Relaxed structures: amorphous SiO2/HfO2 with an oxide layer of 75% Ge and 25% Ag

Each slab has the added oxide between SiO2 below and HfO2 above. Learned potentials melted, quenched and relaxed it. DFT then relaxed only its middle, for up to 12 steps.

A slab (Ag2Ge6Hf24O109Si24), relaxed in r2SCAN:
165
Lattice="10.5 0 0 0 10.5 0 0 0 29" pbc="T T F"
O 8.393 4.509 5.115
O 8.244 7.063 5.105
O 7.973 9.884 5.189
O 0.347 5.81 5.326
O 7.394 2.097 5.457
O 5.726 4.216 5.59
O 3.001 4.612 5.619
Si 9.213 5.822 5.641
O 9.852 1.128 5.793
Si 7.237 3.66 5.893
Si 8.273 8.459 5.946
Si 8.248 0.815 5.965
O 0.649 3.451 6.036
Si 1.443 4.853 6.129
O 4.195 2.248 6.226
Si 4.308 3.884 6.313
O 9.821 8.393 6.383
Si 0.405 1.994 6.673
O 1.873 1.411 6.924
O 1.326 9.439 7.193
Si 3.43 1.327 7.314
O 9.158 5.789 7.268
O 7.431 8.527 7.362
O 3.8 10.243 7.418
O 7.784 0.582 7.519
O 7.485 3.846 7.506
O 1.698 5.361 7.66
Si 0.031 8.687 7.786
O 4.382 4.26 7.917
O 3.086 7.684 7.98
Si 2.68 9.255 8.041
O 10.147 2.132 8.069
Si 8.338 4.94 8.364
Si 7.905 9.722 8.4
Si 1.965 6.646 8.599
O 0.535 7.417 8.656
O 9.495 9.501 8.73
O 3.798 1.893 8.786
Si 4.33 3.352 9.222
O 9.38 4.098 9.353
O 7.662 5.854 9.5
Si 10.015 2.627 9.589
O 2.399 9.669 9.575
O 5.811 3.276 9.816
O 7.101 9.937 9.781
O 2.312 6.41 10.14
O 0.989 2.519 10.301
O 3.347 3.997 10.312
O 9.08 1.712 10.569
O 4.739 10.203 10.726
Si 3.209 9.849 10.957
Si 7.999 5.77 11.117
Si 6.276 10.444 11.107
Si 6.186 3.144 11.385
O 6.487 1.521 11.496
O 7.639 7.348 11.483
O 7.2 4.403 11.643
O 2.508 0.617 11.683
Si 1.532 1.925 11.72
Si 2.433 6.915 11.668
O 3.137 8.409 11.742
O 9.441 5.559 11.826
Si 3.449 4.113 11.926
Si 9.236 1.134 12.105
O 9.043 9.994 12.103
O 4.877 3.467 12.306
O 3.258 5.673 12.361
Si 8.085 8.637 12.426
O 6.666 9.491 12.388
O 2.28 3.136 12.52
O 1.053 7.152 12.461
O 0.269 1.402 12.56
O 8.377 2.051 13.137
Hf 10.093 6.224 13.563
O 8.906 7.839 13.607
Ag 1.468 9.161 13.631
O 6.525 3.905 14.384
O 4.115 0.289 14.543
Ge 8.141 3.191 14.465
O 9.309 4.507 14.538
O 1.189 6.084 14.937
O 1.354 0.595 14.963
O 3.348 8.022 15.084
O 4.053 5.263 15.228
Ge 2.945 1.207 15.439
Ge 5.721 4.872 15.601
Ge 2.777 6.427 15.609
O 6.612 6.41 15.568
O 6.462 9.159 15.614
O 9.328 9.99 15.662
O 8.039 2.062 15.793
Hf 4.485 9.392 15.949
O 3.484 2.688 16.075
Ge 0.348 10.414 16.287
Hf 7.674 0.253 16.48
Ag 10.284 4.943 16.669
Ge 6.66 7.625 16.853
O 3.271 0.282 17.056
O 5.895 3.877 17.078
O 1.204 9.136 17.106
O 2.499 6.536 17.342
O 4.976 7.965 17.437
O 5.84 0.475 17.539
O 0.486 1.147 17.548
Hf 4.488 2.173 17.845
O 7.645 8.844 17.799
O 7.017 6.399 18.178
O 9.916 6.915 18.206
O 8.391 0.963 18.338
O 0.657 3.84 18.425
Hf 1.242 7.517 18.516
O 3.881 3.994 18.563
O 8.261 3.982 18.715
Hf 1.832 0.185 18.794
Hf 9.649 2.616 18.955
Hf 6.378 4.396 18.99
O 3.068 1.749 19.186
O 2.846 8.806 19.165
Hf 8.377 7.467 19.326
Hf 6.923 0.074 19.428
Hf 4.42 7.643 19.399
O 5.909 2.237 19.533
Hf 2.274 3.757 19.613
O 0.476 9.362 19.582
O 5.171 5.816 19.864
O 0.774 1.853 20.025
O 1.701 5.965 19.958
O 5.598 9.065 20.047
O 8.235 9.243 20.241
O 7.448 6.408 20.859
O 9.742 7.353 21.005
O 9.194 3.309 21.106
O 3.99 3.872 21.381
O 4.008 0.492 21.541
O 6.621 0.49 21.49
O 9.328 0.595 21.518
O 6.518 3.937 21.5
O 4.058 7.342 21.505
Hf 10.415 9.402 21.455
O 1.236 3.965 21.724
Hf 0.566 5.961 21.706
Hf 5.498 2.219 21.877
Hf 5.604 5.752 21.907
O 1.308 0.306 22.048
Hf 0.166 2.163 21.983
Hf 5.404 9.431 22.219
O 1.329 7.91 22.254
Hf 8.179 7.173 22.578
O 6.203 7.7 22.708
Hf 8.09 3.865 22.902
O 9.482 5.598 22.914
Hf 2.784 3.968 23.026
O 8.918 9.073 23.017
Hf 7.958 0.552 23.055
Hf 2.883 0.688 23.187
Hf 3.024 7.314 23.163
O 4.131 2.289 23.417
O 6.851 2.304 23.385
O 7.052 5.539 23.404
O 4.209 5.58 23.426
O 9.327 2.222 23.536
O 1.754 5.723 23.468
O 1.653 2.298 23.589
O 3.585 9.269 23.612
O 6.341 10.109 23.794

A slab (Ag2Ge6Hf24O109Si24), relaxed in r2SCAN:
165
Lattice="10.5 0 0 0 10.5 0 0 0 29" pbc="T T F"
O 4.413 2.258 5.251
O 3.94 5.146 5.301
O 2.058 3.404 5.44
O 4.41 7.723 5.555
O 5.436 10.142 5.642
O 2.868 0.084 5.711
O 1.858 6.798 5.71
Si 3.628 3.621 5.785
O 9.622 7.086 5.759
O 0.536 1.276 5.948
O 7.02 7.79 5.917
Si 4.308 0.776 5.999
Si 3.434 6.524 6.037
O 0.703 9.109 6.129
Si 5.616 8.594 6.206
O 10.113 3.799 6.28
Si 0.883 2.815 6.369
O 7.891 5.193 6.389
Si 0.564 7.515 6.387
Si 1.424 10.497 6.448
Si 8.194 6.815 6.51
O 8.135 2.381 7.101
Si 8.693 3.921 7.054
O 3.928 3.719 7.374
O 4.317 1.161 7.591
O 3.536 6.479 7.647
O 5.439 8.671 7.823
O 1.507 2.741 7.885
O 0.491 7.145 7.983
O 1.609 0.13 8.07
O 6.822 0.281 8.119
O 8.406 7.182 8.091
Si 4.563 2.6 8.328
Si 7.302 1.797 8.385
O 6.127 2.892 8.426
O 8.848 4.271 8.614
Si 1.221 1.483 8.872
Si 9.74 7.282 9.029
Si 6.03 9.64 8.973
O 10.137 1.57 9.073
Si 3.666 6.53 9.227
O 5.236 6.541 9.699
O 9.833 8.748 9.716
O 4.096 2.644 9.844
O 7.818 1.724 9.93
O 2.779 7.736 9.897
O 4.821 10.148 9.944
O 3.015 5.226 9.964
O 7.074 8.925 9.977
Si 8.811 4.693 10.168
O 9.681 6.098 10.173
O 1.875 1.558 10.352
Si 9.34 1.819 10.457
O 7.286 5.008 10.662
O 9.472 3.393 10.96
Si 6.037 5.987 11.024
Si 3.187 2.18 11.079
Si 9.971 9.383 11.215
O 9.825 0.524 11.339
Si 2.366 8.044 11.44
Si 3.27 5.061 11.552
Si 7.131 8.72 11.595
O 0.954 8.802 11.639
Si 4.61 10.115 11.568
O 2.877 3.537 11.939
O 4.844 5.271 11.898
O 6.616 7.217 11.891
O 3.954 1.055 11.962
O 3.593 8.921 12.008
O 8.675 8.87 12.059
O 2.377 6.444 12.202
O 6.074 9.809 12.222
O 1.183 4.468 13.767
O 0.165 7.334 13.901
Ge 1.396 6.159 14.027
O 2.058 9.35 14.44
O 1.574 1.761 14.485
O 7.353 3.012 14.463
Ag 5.254 3.198 14.765
O 5.175 8.125 14.809
Ge 1.792 3.391 15.093
O 2.748 6.467 15.056
O 8.414 8.155 15.073
Ag 7.021 1.008 15.36
Ge 10.095 8.236 15.416
Ge 1.608 0.267 15.492
O 3.438 3.829 15.507
Hf 3.419 8.416 15.59
Ge 7.794 4.21 15.659
O 9.421 4.767 15.719
O 6.674 5.615 15.835
O 10.44 9.981 15.771
Hf 6.696 7.79 15.965
O 3.243 10.333 16.346
O 1.286 4.265 16.541
O 0.326 7.276 16.65
O 6.554 9.75 16.655
O 1.276 1.211 17.085
Hf 3.017 5.388 17.086
O 7.408 3.616 17.305
O 3.029 7.52 17.354
Hf 10.195 5.424 17.505
O 5.57 7.125 17.57
O 8.198 1.117 17.786
O 8.303 6.433 17.813
O 5.086 1.173 17.946
Hf 10.148 0.254 18.023
O 4.529 4.438 18.121
Hf 6.534 5.318 18.119
O 9.129 9.103 18.1
Ge 6.65 0.213 18.203
Hf 2.937 0.425 18.311
O 1.573 5.72 18.383
O 1.268 9.644 18.681
O 9.664 4.107 18.835
Hf 1.687 7.668 19.165
O 3.728 9.427 19.242
Hf 5.056 2.729 19.343
Hf 8.412 2.716 19.27
Hf 8.425 7.814 19.325
O 6.686 9.248 19.255
Hf 4.992 7.969 19.368
O 6.705 3.966 19.633
O 9.979 1.328 19.685
O 3.279 1.79 19.709
O 10.276 7.013 19.689
O 6.684 1.408 19.776
O 6.679 6.665 19.814
O 3.385 6.785 19.852
O 1.501 2.677 21.439
O 5.003 2.675 21.436
O 8.503 2.675 21.436
O 1.502 7.928 21.446
O 5.001 7.926 21.441
O 8.507 7.925 21.444
O 5.005 0.149 21.633
O 8.508 0.148 21.636
O 1.504 0.15 21.636
O 1.504 5.402 21.638
O 5.003 5.401 21.637
O 8.506 5.4 21.636
Hf 3.254 1.265 21.921
Hf 6.757 1.263 21.921
Hf 10.255 1.265 21.923
Hf 3.254 6.516 21.929
Hf 6.755 6.514 21.927
Hf 10.254 6.516 21.93
Hf 1.503 3.928 23.024
Hf 5.003 3.926 23.022
Hf 8.504 3.926 23.022
Hf 1.504 9.181 23.029
Hf 5.005 9.179 23.025
Hf 8.506 9.178 23.027
O 3.256 2.634 23.392
O 6.754 2.634 23.39
O 10.251 2.632 23.395
O 6.754 5.074 23.45
O 3.26 7.885 23.401
O 6.752 7.886 23.396
O 10.252 7.883 23.404
O 3.254 10.327 23.448
O 6.756 10.326 23.448
O 3.253 5.074 23.452
O 10.254 5.073 23.452
O 10.257 10.325 23.452

A slab (Ag2Ge6Hf24O109Si24), relaxed in r2SCAN:
165
Lattice="10.5 0 0 0 10.5 0 0 0 29" pbc="T T F"
O 0.461 9.756 5.254
O 0.655 1.933 5.359
O 9.621 7.134 5.449
O 3.019 0.403 5.687
O 9.746 4.379 5.753
Si 1.363 0.512 5.863
Si 9.87 8.713 5.948
O 8.379 9.39 5.938
Si 10.28 2.947 6.344
Si 9.252 5.818 6.397
O 5.738 10.232 6.367
Si 4.124 10.233 6.744
O 7.651 5.815 6.803
O 3.642 8.702 6.805
O 8.962 2.128 6.882
O 4.944 6.432 6.881
Si 7.14 9.61 6.995
O 2.16 6.698 7.344
O 0.056 8.493 7.4
O 1.25 0.537 7.48
Si 3.674 7.267 7.516
Si 6.43 6.566 7.595
O 0.745 3.134 7.66
O 6.796 8.162 7.658
O 10.139 5.967 7.753
Si 0.728 7.141 7.996
O 7.773 0.113 8.108
O 4.055 0.388 8.238
Si 8.644 1.46 8.334
Si 0.999 1.764 8.517
O 10.047 1.37 9.143
O 6.143 5.999 9.117
O 3.961 7.389 9.111
O 7.709 2.393 9.298
O 4.507 2.652 9.529
Si 3.731 1.226 9.597
O 2.155 1.67 9.615
O 0.827 7.352 9.593
Si 4.907 6.472 10.018
O 4.126 5.159 10.469
Si 4.592 3.652 10.811
Si 7.266 2.357 10.856
O 4.15 0.469 10.98
Si 0.346 7.334 11.125
O 6.662 0.895 11.217
O 6.206 3.596 11.158
O 5.552 7.279 11.226
O 10.2 5.869 11.514
O 9.742 8.429 11.53
O 9.818 0.456 11.681
O 8.476 2.783 11.848
O 3.646 3.225 11.997
O 1.629 7.663 12.041
Si 5.371 0.397 12.101
Ag 7.506 5.448 12.143
O 0.661 3.215 12.152
Ge 9.896 1.988 12.492
Si 9.729 9.63 12.633
Si 5.25 7.785 12.729
O 5.399 9.379 12.671
Ge 0.216 4.787 12.8
O 3.824 7.257 13.242
O 5.372 1.358 13.385
O 1.768 5.473 13.351
Si 2.245 7.073 13.409
O 8.376 9.498 13.518
O 6.28 6.912 13.619
O 2.228 1.163 13.656
O 9.21 4.537 13.693
O 0.472 9.708 13.684
Hf 2.852 2.99 13.788
O 10.122 1.563 14.167
Si 0.956 0.568 14.499
O 7.088 2.969 14.695
O 1.893 7.774 14.81
Si 5.654 2.08 14.866
O 4.429 3.161 14.891
O 1.285 3.497 14.898
Si 8.182 4.126 14.984
O 9.612 7.632 15.192
Ge 8.481 9.02 15.232
O 7.557 5.556 15.316
Si 6.479 6.75 15.284
O 6.97 8.259 15.617
O 1.391 0.399 16.006
O 5.547 1.019 16.035
Ge 0.617 7.523 16.054
Ag 3.999 8.373 16.081
O 9.216 3.752 16.163
Ge 0.411 4.141 16.206
O 5.211 6.36 16.158
O 8.969 10.291 16.247
O 1.114 5.806 16.277
O 0.847 8.504 17.445
O 0.845 3.782 17.812
O 3.592 9.768 17.784
Hf 1.858 0.456 18.016
O 3.425 1.777 17.99
O 7.051 1.903 18.003
O 3.53 4.553 18.005
O 6.866 9.85 18.009
Hf 8.559 0.532 18.105
Hf 5.239 0.597 18.123
O 10.459 1.322 18.141
O 7.096 4.708 18.095
O 3.433 7.017 18.14
O 7.173 7.077 18.115
O 10.098 6.414 18.205
Hf 5.23 5.784 18.294
Hf 1.865 5.615 18.456
Ge 8.458 5.817 18.697
Hf 0.014 8.175 19.447
O 8.941 9.451 19.358
Hf 3.513 3.122 19.525
Hf 7.043 3.175 19.533
Hf 3.462 8.491 19.517
Hf 6.944 8.491 19.526
O 1.64 9.546 19.545
Hf 0.069 2.873 19.553
O 8.96 4.275 19.568
O 5.273 4.28 19.727
O 5.158 9.579 19.738
O 1.786 1.722 19.945
O 5.263 1.767 19.9
O 1.776 4.292 19.946
O 5.281 7.039 19.933
O 8.727 1.761 19.987
O 1.69 6.999 19.988
O 8.659 7.003 20.092
O 0.002 8.153 21.647
O 3.5 8.152 21.648
O 7.002 8.153 21.648
O 0 2.9 21.653
O 3.497 2.901 21.65
O 6.999 2.902 21.651
O -0.001 0.373 21.847
O 3.499 0.374 21.843
O 7.001 0.377 21.845
O 3.5 5.625 21.846
O 6.997 5.625 21.845
O 10.497 5.625 21.847
Hf 1.749 1.489 22.135
Hf 5.25 1.489 22.133
Hf 8.751 1.49 22.136
Hf 1.748 6.739 22.131
Hf 5.249 6.74 22.132
Hf 8.747 6.739 22.133
Hf 3.499 4.152 23.235
Hf 6.997 4.152 23.235
Hf 10.498 4.152 23.237
Hf -0.001 9.4 23.234
Hf 3.499 9.403 23.233
Hf 7 9.403 23.233
O 1.749 2.857 23.608
O 5.248 2.856 23.605
O 8.75 2.858 23.608
O 1.748 8.107 23.602
O 5.251 8.108 23.603
O 8.749 8.107 23.604
O 1.75 0.048 23.66
O 5.249 0.049 23.657
O 8.748 0.049 23.662
O 1.749 5.298 23.658
O 5.248 5.298 23.66
O 8.745 5.298 23.661

A slab (Ag2Ge6Hf24O109Si24), relaxed in r2SCAN:
165
Lattice="10.5 0 0 0 10.5 0 0 0 29" pbc="T T F"
O 3.448 8.718 5.157
O 0.634 7.739 5.312
O 6.03 9.548 5.287
O 8.596 8.468 5.646
O 4.009 0.845 5.754
O 7.993 0.663 5.919
Si 2.166 7.961 5.883
Si 4.506 9.771 5.869
O 9.42 3.087 6.037
O 9.349 5.873 6.129
O 2.666 6.396 6.109
Si 7.485 9.611 6.06
O 3.148 3.468 6.221
Si 9.773 7.464 6.202
O 10.472 0.589 6.303
Si 9.185 1.55 6.597
Si 3.411 1.947 6.816
Si 9.834 4.478 6.842
Si 2.521 4.906 6.817
O 0.948 4.583 6.991
O 1.863 9.152 6.998
Si 1.078 0.036 7.359
O 2.069 1.305 7.474
O 4.611 9.432 7.466
O 7.209 9.273 7.623
O 10.144 7.732 7.778
O 4.399 2.02 8.114
O 8.902 1.745 8.197
O 3.348 5.159 8.175
O 9.188 4.302 8.331
Si 5.838 8.989 8.421
O 0.243 10.16 8.699
O 5.655 7.423 8.809
Si 0.115 8.572 9.062
Si 9.304 2.942 9.246
O 1.548 7.867 9.392
Si 4.358 1.979 9.745
Si 3.577 4.834 9.737
O 5.708 9.899 9.722
O 0.344 3.162 9.839
O 3.502 3.314 10.108
O 4.917 5.516 10.314
O 3.477 0.812 10.436
O 5.82 2.094 10.416
Si 5.174 7.122 10.367
O 9.68 8.392 10.36
O 8.358 2.611 10.493
O 2.098 5.427 10.462
Si 2.11 7.173 10.715
O 3.653 7.594 10.798
Si 0.812 4.176 11.021
Si 7.169 1.837 11.308
O 6.183 7.992 11.327
Si 6.092 9.652 11.286
O 7.328 0.195 11.494
O 10.036 5.022 11.47
O 1.102 7.412 11.915
Si 10.106 8.131 11.917
Si 3.483 0.371 12.016
O 1.618 3.498 12.169
O 2.208 9.935 12.307
O 4.887 10.099 12.257
O 9.101 7.126 12.623
O 10.181 9.501 12.717
O 7.195 2.479 12.77
Si 9.467 5.571 12.94
O 3.374 1.647 13.008
O 5.369 4.403 13.089
O 8.023 4.98 13.319
Si 0.996 10.128 13.418
Ge 1.876 2.447 13.542
Si 6.776 3.901 13.499
O 0.666 1.205 13.551
O 0.071 5.363 14.044
Ag 4.384 3.053 14.78
O 1.331 9.364 14.773
O 1.894 3.312 14.989
O 7.051 3.691 15.152
O 2.477 6.184 15.296
O 5.906 6.733 15.278
O 3.921 8.335 15.649
O 5.573 1.233 15.765
Hf 1.021 4.954 15.793
Ge 4.159 6.513 15.8
Ag 6.293 9.061 15.827
O 8.573 1.405 16.02
Hf 7.621 5.869 15.985
Ge 7.004 2.164 16.105
Ge 2.522 9.309 16.08
O 4.421 4.766 16.223
O 3.177 0.388 16.331
O 8.723 7.47 16.264
O 9.393 4.751 16.371
O 1.669 8.768 17.514
O 7.218 10.412 17.526
O 1.07 3.392 17.643
O 0.874 6.127 17.626
Hf 4.543 0.982 17.679
O 6.313 2.773 17.707
O 6.689 5.628 17.705
Ge 8.829 0.731 17.75
O 4.106 6.632 17.777
Hf 9.844 7.882 17.884
O 10.086 10.024 17.911
O 3.73 2.753 18.096
Hf 4.741 4.492 18.161
O 4.98 9.475 18.182
O 8.951 2.455 18.255
Hf 9.816 4.279 18.319
O 9.196 6.168 18.699
Ge 4.327 8.009 18.824
O 2.876 0.667 19.001
O 8.103 8.21 19.068
Hf 2.004 2.714 19.274
O 3.078 4.724 19.384
Hf 1.784 6.235 19.441
Hf 6.827 9.722 19.405
Hf 1.396 9.891 19.354
Hf 7.402 6.132 19.538
Hf 7.285 2.548 19.559
O 8.219 0.69 19.654
O 5.657 1.064 19.794
O 8.305 4.285 19.81
O 0.397 7.985 19.806
O 2.907 8.049 19.782
O 0.593 1.158 19.907
O 0.602 4.503 19.938
O 5.812 4.513 19.908
O 5.722 7.764 19.9
O 1.628 2.747 21.557
O 6.878 2.736 21.558
O 1.63 6.235 21.552
O 6.879 6.239 21.555
O 1.63 9.738 21.556
O 6.88 9.733 21.557
O 9.601 2.741 21.748
O 4.354 6.236 21.748
O 9.604 6.239 21.745
O 4.354 9.735 21.748
O 4.353 2.736 21.751
O 9.606 9.741 21.75
Hf 0.218 0.992 22.041
Hf 5.469 0.986 22.041
Hf 0.221 4.49 22.038
Hf 5.469 4.487 22.041
Hf 0.221 7.987 22.036
Hf 5.473 7.985 22.041
Hf 2.884 2.738 23.139
Hf 8.135 2.738 23.141
Hf 2.885 6.235 23.137
Hf 8.138 6.236 23.138
Hf 2.886 9.735 23.139
Hf 8.136 9.736 23.14
O 1.592 0.993 23.51
O 6.841 0.987 23.511
O 1.593 4.493 23.514
O 6.844 4.49 23.511
O 1.594 7.987 23.508
O 6.844 7.988 23.515
O 4.032 0.984 23.564
O 9.282 0.989 23.566
O 4.035 4.486 23.564
O 9.285 4.488 23.564
O 4.034 7.985 23.565
O 9.286 7.986 23.561

A slab (Ag2Ge6Hf24O109Si24), relaxed in r2SCAN:
165
Lattice="10.5 0 0 0 10.5 0 0 0 29" pbc="T T F"
O 6.463 9.793 5.32
O 0.962 0.732 5.374
O 8.982 10.395 5.381
O 3.79 0.089 5.602
O 9.45 2.54 5.622
O 8.366 7.775 5.558
O 7.145 3.904 5.701
O 9.337 5.275 5.931
Si 7.912 9.303 5.899
Si 9.97 1.032 5.981
O 4.889 5.607 6.004
O 4.597 8.189 6.048
Si 2.286 0.317 6.238
O 4.737 3.018 6.244
Si 5.062 9.721 6.158
Si 8.681 3.822 6.269
Si 5.747 4.28 6.436
Si 9.066 6.73 6.613
Si 4.341 6.861 6.909
O 0.046 7.358 6.943
O 1.889 9.407 6.949
O 2.49 1.681 7.111
O 2.732 6.909 7.255
Si 3.699 2.698 7.434
Si 1.471 7.931 7.507
O 7.829 9.237 7.533
O 9.979 0.842 7.597
O 5.452 10.163 7.697
O 8.748 3.639 7.889
O 8.011 6.479 7.873
O 3.157 4.156 7.974
O 6.177 4.528 7.987
O 5.326 6.929 8.219
O 0.675 4.201 8.613
Si 6.609 5.971 8.593
Si 6.807 9.943 8.587
O 4.516 2.015 8.653
O 7.784 0.65 9.15
Si 9.409 0.947 9.124
O 1.327 8.31 9.088
Si 9.693 3.888 9.218
Si 2.147 4.138 9.234
O 2.581 0.19 9.605
Si 3.493 1.52 9.895
O 9.636 2.392 9.857
O 6.516 8.981 9.884
O 10.376 10.399 9.915
Si 1.337 9.683 9.974
O 2.444 2.763 10.063
O 6.804 5.75 10.112
O 2.349 5.406 10.195
O 9.446 5.074 10.341
O 8.56 7.626 10.855
Si 7.131 8.301 11.245
O 4.333 1.29 11.264
Si 9.366 6.318 11.443
O 4.539 5.091 11.523
Si 6.062 5.578 11.516
O 1.601 9.191 11.498
Si 2.972 5.419 11.681
O 0.348 6.869 11.838
O 6.883 4.266 11.992
O 6.16 7.154 11.978
O 2.866 6.915 12.283
Si 1.531 7.83 12.345
O 7.253 9.454 12.384
O 2.18 4.283 12.547
O 8.656 5.951 12.841
Si 4.531 1.277 12.879
O 5.773 2.175 13.352
Ge 7.027 3.371 13.441
O 4.82 10.251 13.417
O 3.176 1.928 13.572
O 8.425 2.511 13.901
Si 2.691 3.485 13.867
O 1.555 8.332 13.921
Ge 6.374 9.501 13.908
O 10.248 0.157 14.111
O 3.964 4.399 14.238
O 6.751 4.719 14.619
O 9.486 8.027 14.6
Hf 8.36 6.441 14.776
O 6.718 7.963 14.755
Ge 0.256 9.14 14.827
O 1.592 3.364 15.049
Ag 3.457 8.422 15.089
O 7.224 10.48 15.097
Hf 8.932 1.095 15.177
O 9.769 5.157 15.327
Ge 5.17 4.556 15.471
Ag 2.201 0.985 15.909
Ge 0.178 3.868 16.059
O 4.895 6.071 16.199
O 5.044 9.381 16.165
O 9.987 2.303 16.333
O 5.285 3.046 16.29
O 0.805 9.651 16.41
O 8.216 7.146 16.83
Hf 7.013 8.808 16.767
O 8.778 10.217 17.053
O 0.674 4.706 17.509
O 8.422 4.436 17.656
O 3.608 1 17.867
O 3.314 4.411 17.866
O 3.11 7.865 17.877
Hf 9.59 6.016 18.099
Hf 4.464 9.526 18.073
Ge 10.12 9.567 18.068
Hf 4.678 2.899 18.187
Hf 4.534 6.253 18.169
O 5.783 7.834 18.175
O 0.017 7.869 18.198
O 6.366 10.237 18.311
O 5.699 4.743 18.792
O 6.372 2.323 19.032
O 1.088 9.93 19.013
O 1.065 2.529 19.149
Hf 7.547 4.122 19.343
Hf 1.911 4.34 19.316
Hf 7.679 0.816 19.439
Hf 1.834 7.784 19.429
Hf 2.234 1.03 19.456
O 0.81 6.027 19.553
O 9.032 9.824 19.606
O 8.636 5.858 19.808
O 8.744 2.485 19.86
O 3.529 2.665 19.904
O 3.335 6.171 19.855
O 3.454 9.602 19.876
O 2.27 0.825 21.504
O 7.523 0.831 21.49
O 2.271 4.314 21.511
O 7.523 4.327 21.49
O 2.273 7.813 21.503
O 7.525 7.824 21.487
O 4.793 0.827 21.688
O 10.048 0.827 21.699
O 4.795 4.325 21.693
O 10.048 4.325 21.703
O 4.797 7.823 21.684
O 10.051 7.827 21.694
Hf 3.676 2.575 21.989
Hf 8.932 2.577 21.982
Hf 3.678 6.073 21.989
Hf 8.934 6.077 21.978
Hf 3.68 9.573 21.981
Hf 8.935 9.577 21.979
Hf 1.016 0.823 23.09
Hf 6.264 0.827 23.073
Hf 1.014 4.322 23.095
Hf 6.267 4.327 23.075
Hf 1.015 7.822 23.088
Hf 6.266 7.826 23.07
O 7.554 2.58 23.447
O 7.555 6.08 23.442
O 7.554 9.577 23.44
O 2.307 2.567 23.468
O 5.115 2.576 23.509
O 10.363 2.574 23.519
O 2.306 6.071 23.463
O 5.116 6.08 23.509
O 10.363 6.077 23.515
O 2.307 9.568 23.452
O 5.115 9.577 23.502
O 10.364 9.574 23.516
